Relaxed surfaces of AsCdSeLi3 (R-3m)

Miller indices refer to the conventional cell with roughly a = 4.3 Å, c = 41.9 Å. A slab's termination, or an adsorbate's site, needn't be the most stable one. Unless it was free, the lattice is the bulk crystal's, which may come from another functional.

A (0001) slab (2 As, 2 Cd, 6 Li and 2 Se atoms), relaxed in r2SCAN+rVV10 with the first 5 atoms held:
12
Lattice="4.3464 0 0 -2.1732 3.7641 0 0 0 26.7476" pbc="T T F"
Se 2.173 1.255 11.404
Li 0 0 12.219
Li 2.173 1.255 13.971
As 0 0 14.855
Cd 0 2.509 15.807
Li 0 0 7.359
Se 0 2.509 7.97
Li 2.173 1.255 8.85
Li 0 2.509 10.558
Cd 0 0 17.689
As 0 2.509 18.717
Li 2.173 1.255 19.37

A (10-14) slab (6 As, 6 Cd, 18 Li and 6 Se atoms), relaxed in r2SCAN+rVV10:
36
Lattice="4.3464 0 0 0 14.9843 0 0 0 23.3355" pbc="T T F"
Li 0 9.808 7.301
Li 0 2.714 7.405
Li 2.173 6.295 7.541
Cd 2.173 13.701 7.578
As 0 0.161 7.905
As 2.173 11.088 7.944
Se 2.173 3.861 8.159
Se 0 7.47 8.214
Li 2.173 1.411 8.898
Li 0 5.044 9.082
Li 2.173 8.702 9.105
Cd 0 12.084 9.148
Cd 0 14.978 10.606
Li 2.173 3.851 10.746
Li 0 7.488 10.805
Li 2.173 11.138 10.892
As 2.173 1.328 11.564
Se 0 5.032 11.658
Se 2.173 8.691 11.678
As 0 12.396 11.771
Li 0 2.586 12.443
Li 2.173 6.235 12.531
Li 0 9.873 12.589
Cd 2.173 13.73 12.729
Cd 2.173 1.639 14.187
Li 0 5.021 14.231
Li 2.173 8.679 14.254
Li 0 12.312 14.437
Se 2.173 6.254 15.122
Se 0 9.863 15.177
As 0 2.636 15.392
As 2.173 13.562 15.43
Cd 0 0.022 15.758
Li 0 7.428 15.795
Li 2.173 11.009 15.931
Li 2.173 3.915 16.034

A (1 0 -1 10) slab (8 As, 8 Cd, 24 Li and 8 Se atoms), relaxed in r2SCAN+rVV10:
48
Lattice="4.3464 0 0 0 18.8883 0 0 0 25.03" pbc="T T F"
As 2.173 4.419 7.319
Cd 0 2.907 7.442
Li 2.173 12.419 7.5
Li 0 5.769 7.816
Se 0 13.808 7.767
Li 2.173 15.038 8.174
Li 2.173 18.293 8.843
As 0 0.716 8.907
Li 0 9.194 8.887
Se 2.173 10.456 9.088
Cd 2.173 2.256 9.467
Li 0 11.961 9.468
Cd 2.173 5.344 9.876
Li 0 14.818 10.107
As 0 6.942 10.235
Se 2.173 16.293 10.424
Li 2.173 8.422 10.659
Li 0 17.724 10.785
Li 2.173 11.469 11.45
Li 0 1.783 11.474
As 2.173 3.328 11.914
Se 0 12.923 11.879
Cd 0 4.864 12.227
Li 2.173 14.352 12.189
Cd 0 7.908 12.803
Li 2.173 17.309 12.841
As 2.173 9.445 13.116
Se 0 18.737 13.151
Li 2.173 1.304 13.58
Li 0 10.99 13.556
Li 0 13.936 14.245
Li 2.173 4.35 14.371
Se 2.173 15.368 14.606
As 0 5.83 14.795
Li 0 16.843 14.923
Cd 2.173 7.428 15.154
Li 0 0.811 15.562
Cd 2.173 10.517 15.563
Se 2.173 2.317 15.942
Li 0 3.578 16.143
As 0 12.057 16.123
Li 2.173 13.368 16.187
Li 2.173 16.623 16.856
Li 0 7.003 17.214
Se 0 17.853 17.263
Li 2.173 0.353 17.53
Cd 0 9.866 17.588
As 2.173 8.353 17.711

A (10-17) slab (8 As, 8 Cd, 24 Li and 8 Se atoms), relaxed in r2SCAN+rVV10:
48
Lattice="4.3464 0 0 -2.1732 16.6277 0 0 0 27.4097" pbc="T T F"
Li 0 0.268 7.182
As 2.173 1.685 7.58
Li 0 13.55 8.205
Cd 0 2.834 8.326
Se 2.173 14.802 8.625
Li 2.173 10.059 8.814
Li 0 16.239 9.163
Se 0 11.302 9.354
Cd 0 6.185 9.754
As 2.173 7.646 9.85
Li 2.173 12.674 9.992
Li 2.173 2.24 10.218
Li 0 9.092 10.564
As 0 3.756 10.888
Li 2.173 15.439 11.119
Cd 2.173 5.059 11.68
Se 2.173 0.178 11.764
Li 0 11.901 11.867
Li 0 1.499 12.365
Cd 2.173 8.081 12.542
Se 2.173 13.229 12.531
Li 0 14.613 13.113
As 0 9.573 13.182
Li 0 4.359 13.663
Li 2.173 11.002 13.747
As 2.173 5.788 14.228
Li 2.173 0.748 14.297
Se 0 2.132 14.879
Cd 0 7.28 14.868
Li 2.173 13.862 15.044
Li 2.173 3.46 15.542
Se 0 15.184 15.646
Cd 0 10.303 15.73
Li 2.173 16.55 16.291
As 2.173 11.605 16.521
Li 2.173 6.269 16.846
Li 0 13.121 17.192
Li 0 2.687 17.418
As 0 7.715 17.56
Cd 2.173 9.176 17.655
Se 2.173 4.06 18.056
Li 0 15.749 18.247
Li 0 5.303 18.596
Se 0 0.559 18.784
Cd 2.173 12.527 19.084
Li 2.173 1.811 19.205
As 0 13.677 19.83
Li 2.173 15.094 20.228
